Relaxed structures: P63/mcm Ti5Si3(0001) on Fddd TiSi2(010)

3 cells of Ti5Si3(0001) on 7 of TiSi2(010), with [01-10] along [501]; the film is strained by +0.9% and −1.9% in the plane and +0.3% along its normal. The learned potential PET-MAD placed the film on the substrate, for up to three pairs of terminations. DFT then relaxed up to 6 Å on each side of the interface, with the rest of the substrate held and the rest of the film rigid, and the same atoms of each slab alone.

The interface (129 Si and 117 Ti atoms), relaxed in r2SCAN+rVV10:
246
Lattice="-11.9431 4.2541 0 -9.5545 -8.5082 0 0 0 38.4" pbc="T T F"
Si -10.759 -6.393 7.068
Si -17.925 -2.139 7.068
Si -13.148 -2.139 7.068
Si -8.37 -2.139 7.068
Si -3.593 -2.139 7.068
Si -10.759 2.115 7.068
Si -5.982 2.115 7.068
Ti -16.715 -4.256 7.601
Ti -11.938 -4.256 7.601
Ti -7.161 -4.256 7.601
Ti -14.327 -0.002 7.601
Ti -9.549 -0.002 7.601
Ti -4.772 -0.002 7.601
Ti -11.938 4.252 7.601
Si -13.137 -6.378 8.343
Si -8.36 -6.378 8.343
Si -15.526 -2.124 8.343
Si -10.749 -2.124 8.343
Si -5.972 -2.124 8.343
Si -13.137 2.13 8.343
Si -8.36 2.13 8.343
Si -19.107 -4.254 8.747
Si -14.33 -4.254 8.747
Si -9.553 -4.254 8.747
Si -4.775 -4.254 8.747
Si -11.941 0.001 8.747
Si -7.164 0 8.747
Si -2.387 0 8.747
Ti -10.751 -6.38 9.675
Ti -17.917 -2.126 9.675
Ti -13.14 -2.126 9.675
Ti -8.362 -2.126 9.675
Ti -3.585 -2.126 9.675
Ti -10.751 2.128 9.675
Ti -5.974 2.128 9.675
Si -16.721 -4.253 10.358
Si -11.944 -4.253 10.358
Si -7.167 -4.253 10.358
Si -14.332 0.001 10.358
Si -9.555 0.001 10.358
Si -4.778 0.001 10.358
Si -0.001 0.001 10.358
Si -13.141 -6.382 10.915
Si -8.364 -6.382 10.915
Si -15.53 -2.128 10.915
Si -10.752 -2.128 10.915
Si -5.975 -2.128 10.915
Si -13.141 2.126 10.915
Si -8.364 2.126 10.915
Ti -19.109 -4.253 11.648
Ti -14.331 -4.253 11.648
Ti -9.554 -4.253 11.648
Ti -4.777 -4.253 11.648
Ti -11.943 0.001 11.648
Ti -7.166 0.001 11.648
Ti -2.388 0.001 11.648
Si -10.749 -6.381 12.373
Si -17.915 -2.127 12.373
Si -13.137 -2.127 12.373
Si -8.36 -2.127 12.373
Si -3.583 -2.127 12.373
Si -10.749 2.127 12.373
Si -5.972 2.127 12.373
Si -16.72 -4.254 12.994
Si -11.943 -4.254 12.994
Si -7.166 -4.254 12.994
Si -14.332 0 12.994
Si -9.555 0 12.994
Si -4.777 0 12.994
Si 0 0 12.994
Ti -13.13 -6.39 13.732
Ti -8.357 -6.375 13.746
Ti -15.517 -2.139 13.719
Ti -5.981 -2.125 13.724
Ti -8.357 2.132 13.723
Ti -10.762 -2.117 13.764
Ti -13.143 2.129 13.788
Si -16.719 -0.01 14.316
Si -19.099 -4.254 14.425
Si -14.307 -4.256 14.438
Si -9.575 -4.252 14.435
Si -7.157 0.006 14.406
Si -2.395 0.004 14.443
Si -11.955 0.007 14.526
Si -10.745 -6.387 15.045
Si -17.907 -2.14 15.027
Si -8.377 -2.104 15.027
Si -3.601 -2.135 15.018
Si -10.734 2.141 15.041
Si -5.949 2.119 15.021
Si -13.133 -2.117 15.072
Ti -16.693 -4.25 15.743
Ti -7.199 -4.261 15.662
Ti -11.936 -4.267 15.806
Ti -21.48 -4.241 15.804
Ti -9.576 0.033 15.833
Ti -4.795 -0.025 15.841
Ti -14.347 0.005 15.886
Si -8.346 -6.362 16.525
Si -15.466 -2.199 16.461
Si -10.757 -2.148 16.543
Si -8.317 2.166 16.467
Si -13.115 -6.411 16.561
Si -13.146 2.132 16.61
Si -4.936 -4.218 16.715
Si -6.056 -2.115 16.739
Si -19.048 -4.232 17.031
Si -7.193 0.035 16.959
Si -14.241 -4.262 17.06
Si -2.494 -0.037 17.139
Si -9.507 -4.283 17.181
Si -11.935 -0.016 17.17
Ti -3.647 -2.277 17.716
Ti -10.758 -6.444 17.815
Ti -8.437 -2.025 17.756
Ti -5.904 2.037 17.779
Ti -10.685 2.179 17.826
Ti -17.889 -2.104 17.854
Ti -13.146 -2.127 17.941
Si -7.093 -4.011 18.165
Si -16.381 -4.174 18.307
Si -0.37 -0.299 18.297
Si -11.982 -4.42 18.442
Si -15.502 -0.67 18.418
Si -9.36 0.181 18.444
Si -4.848 -0.263 18.551
Si -13.324 -6.406 19.234
Ti -13.491 1.025 19.213
Si -18.541 -4.58 19.479
Si -7.239 0.186 19.684
Ti -9.002 -4.533 19.869
Ti -6.398 -2.284 19.984
Si -11.12 0.699 19.985
Si -9.629 -7.014 20.109
Ti -13.959 -3.936 20.072
Ti -2.206 0.073 20.065
Si -6.394 -4.955 20.16
Si -11.142 -3.121 20.159
Ti -16.553 -2.62 20.239
Si -3.805 -1.803 20.218
Si -14.296 -1.425 20.213
Ti -16.145 -5.594 20.319
Ti -9.247 -1.451 20.341
Ti -11.443 3.232 20.433
Ti -11.581 -5.582 20.971
Ti -16.133 0.176 21.045
Ti -4.982 0.454 21.036
Ti -9.026 1.726 21.008
Ti -19.297 -2.814 21.161
Ti -12.137 -1.166 21.234
Si -9.196 -5.455 22.366
Si -12.553 -3.51 22.398
Si -5.319 -2.023 22.384
Ti -7.527 -0.735 22.441
Ti -7.065 -3.964 22.511
Si -13.943 0.23 22.521
Ti -10.008 -7.949 22.596
Ti -14.208 -5.423 22.616
Ti -9.971 -2.994 22.596
Ti -14.8 -2.269 22.618
Si -17.301 -1.754 22.569
Ti -2.705 -1.553 22.566
Si -10.046 -0.388 22.577
Si -2.927 1.021 22.551
Ti -11.783 1.595 22.608
Si -6.77 1.723 22.587
Ti -17.119 -4.331 22.664
Si -10.153 3.582 22.661
Ti -11.408 -5.443 23.759
Ti -19.4 -2.608 23.8
Ti -12.199 -1.242 23.804
Ti -5.038 0.19 23.764
Ti -16.194 0.258 23.77
Ti -9.011 1.63 23.799
Si -9.686 -6.935 25.097
Si -13.523 -6.273 25.096
Ti -15.999 -5.837 25.096
Si -6.357 -4.855 25.096
Si -18.217 -4.603 25.095
Ti -8.833 -4.419 25.096
Ti -13.648 -3.695 25.096
Si -11.051 -3.185 25.095
Ti -16.598 -2.632 25.096
Ti -6.482 -2.277 25.096
Si -3.885 -1.767 25.095
Si -14.463 -1.263 25.097
Ti -9.432 -1.214 25.096
Si -7.297 0.155 25.097
Ti -2.266 0.204 25.096
Si -11.134 0.817 25.096
Ti -13.61 1.253 25.096
Ti -11.259 3.395 25.096
Ti -11.416 -5.45 26.376
Ti -19.367 -2.629 26.375
Ti -12.201 -1.211 26.375
Ti -16.193 0.222 26.376
Ti -5.035 0.207 26.375
Ti -9.027 1.64 26.376
Si -9.155 -5.399 27.62
Si -12.565 -3.478 27.613
Si -5.399 -2.06 27.613
Si -17.262 -1.806 27.62
Si -10.096 -0.388 27.62
Si -13.933 0.273 27.62
Si -2.93 1.03 27.62
Si -6.767 1.691 27.62
Si -10.176 3.613 27.613
Ti -10 -7.91 27.655
Ti -14.189 -5.453 27.655
Ti -17.13 -4.38 27.657
Ti -7.023 -4.035 27.655
Ti -9.964 -2.962 27.657
Ti -14.777 -2.238 27.655
Ti -2.799 -1.544 27.657
Ti -7.611 -0.82 27.655
Ti -11.801 1.637 27.655
Ti -11.417 -5.449 28.961
Ti -19.367 -2.631 28.961
Ti -12.201 -1.213 28.961
Ti -16.195 0.223 28.961
Ti -5.035 0.205 28.961
Ti -9.029 1.641 28.961
Ti -13.659 -3.703 30.026
Ti -16.588 -2.642 30.044
Ti -6.493 -2.285 30.026
Ti -9.422 -1.224 30.044
Ti -2.256 0.194 30.044
Ti -11.27 3.387 30.026
Ti -16.002 -5.825 30.054
Ti -8.836 -4.407 30.054
Ti -13.613 1.265 30.054
Si -9.681 -6.922 30.289
Si -13.511 -6.287 30.284
Si -6.345 -4.869 30.284
Si -18.243 -4.607 30.283
Si -11.077 -3.189 30.283
Si -3.911 -1.771 30.283
Si -14.458 -1.25 30.289
Si -7.292 0.168 30.289
Si -11.122 0.804 30.284
Ti -11.411 -5.451 31.472
Ti -19.363 -2.62 31.472
Ti -12.197 -1.202 31.472
Ti -16.189 0.221 31.472
Ti -5.031 0.216 31.472
Ti -9.023 1.639 31.472

The strained slab of P63/mcm Ti5Si3(0001) alone (45 Si and 75 Ti atoms), relaxed in r2SCAN+rVV10:
120
Lattice="-11.9431 4.2541 0 -9.5545 -8.5082 0 0 0 25.6" pbc="T T F"
Si -9.68 -6.964 6.996
Si -13.529 -6.196 7.032
Si -6.363 -4.778 7.032
Si -14.457 -1.292 6.996
Si -7.291 0.126 6.997
Si -11.14 0.894 7.031
Si -18.158 -4.56 7.073
Si -10.992 -3.142 7.073
Si -3.826 -1.724 7.073
Ti -15.999 -5.844 7.199
Ti -8.834 -4.426 7.199
Ti -13.597 -3.665 7.23
Ti -16.6 -2.575 7.215
Ti -6.431 -2.247 7.23
Ti -9.435 -1.156 7.215
Ti -2.269 0.262 7.215
Ti -13.611 1.246 7.199
Ti -11.208 3.426 7.23
Ti -11.379 -5.432 8.157
Ti -19.358 -2.581 8.157
Ti -12.192 -1.163 8.156
Ti -16.157 0.24 8.157
Ti -5.027 0.255 8.157
Ti -8.991 1.658 8.157
Ti -9.977 -7.883 9.605
Si -12.481 -7.429 9.601
Ti -14.167 -5.407 9.614
Si -9.141 -5.38 9.605
Si -19.677 -4.858 9.594
Ti -17.1 -4.34 9.621
Ti -7.001 -3.989 9.614
Si -12.511 -3.44 9.594
Ti -9.934 -2.922 9.621
Ti -14.754 -2.211 9.605
Si -5.345 -2.022 9.594
Si -17.258 -1.757 9.601
Ti -2.768 -1.504 9.621
Ti -7.588 -0.793 9.605
Si -10.092 -0.339 9.601
Si -13.918 0.292 9.605
Ti -11.778 1.683 9.614
Si -6.752 1.71 9.605
Ti -11.399 -5.42 10.869
Ti -19.351 -2.603 10.869
Ti -12.185 -1.184 10.869
Ti -5.019 0.234 10.869
Ti -16.177 0.253 10.869
Ti -9.011 1.671 10.869
Si -9.667 -6.904 12.16
Si -13.504 -6.242 12.159
Ti -15.98 -5.806 12.159
Si -6.338 -4.824 12.159
Si -18.198 -4.572 12.158
Ti -8.814 -4.388 12.159
Ti -13.629 -3.664 12.159
Si -11.032 -3.154 12.158
Ti -16.579 -2.601 12.159
Ti -6.463 -2.246 12.159
Si -3.866 -1.736 12.158
Si -14.444 -1.232 12.16
Ti -9.413 -1.183 12.159
Si -7.278 0.186 12.16
Ti -2.247 0.235 12.159
Si -11.115 0.848 12.159
Ti -13.592 1.284 12.159
Ti -11.24 3.426 12.159
Ti -11.397 -5.419 13.439
Ti -19.348 -2.598 13.438
Ti -12.182 -1.18 13.438
Ti -5.016 0.238 13.438
Ti -16.174 0.253 13.439
Ti -9.008 1.671 13.439
Ti -9.981 -7.879 14.718
Si -12.466 -7.447 14.682
Ti -14.17 -5.422 14.718
Si -9.136 -5.368 14.682
Si -19.712 -4.865 14.676
Ti -17.111 -4.349 14.72
Ti -7.004 -4.004 14.718
Si -12.546 -3.447 14.676
Ti -9.945 -2.931 14.72
Ti -14.758 -2.207 14.718
Si -5.38 -2.029 14.676
Si -17.243 -1.775 14.682
Ti -2.78 -1.513 14.72
Ti -7.592 -0.789 14.718
Si -10.077 -0.357 14.682
Si -13.914 0.304 14.682
Ti -11.782 1.668 14.718
Si -6.748 1.722 14.682
Ti -11.399 -5.418 16.023
Ti -19.348 -2.6 16.024
Ti -12.182 -1.182 16.024
Ti -5.016 0.236 16.024
Ti -16.176 0.254 16.023
Ti -9.01 1.672 16.023
Ti -15.983 -5.794 17.117
Ti -8.817 -4.376 17.117
Ti -13.64 -3.672 17.089
Ti -16.569 -2.611 17.107
Ti -6.474 -2.254 17.089
Ti -9.403 -1.193 17.107
Ti -2.237 0.225 17.107
Ti -13.595 1.296 17.117
Ti -11.251 3.418 17.089
Si -13.492 -6.255 17.347
Si -6.326 -4.838 17.347
Si -18.224 -4.577 17.345
Si -11.058 -3.158 17.345
Si -3.893 -1.74 17.345
Si -11.103 0.835 17.347
Si -9.662 -6.891 17.351
Si -14.439 -1.219 17.351
Si -7.273 0.199 17.351
Ti -11.393 -5.42 18.535
Ti -19.344 -2.589 18.535
Ti -12.178 -1.171 18.535
Ti -5.013 0.247 18.535
Ti -16.17 0.252 18.535
Ti -9.004 1.67 18.535
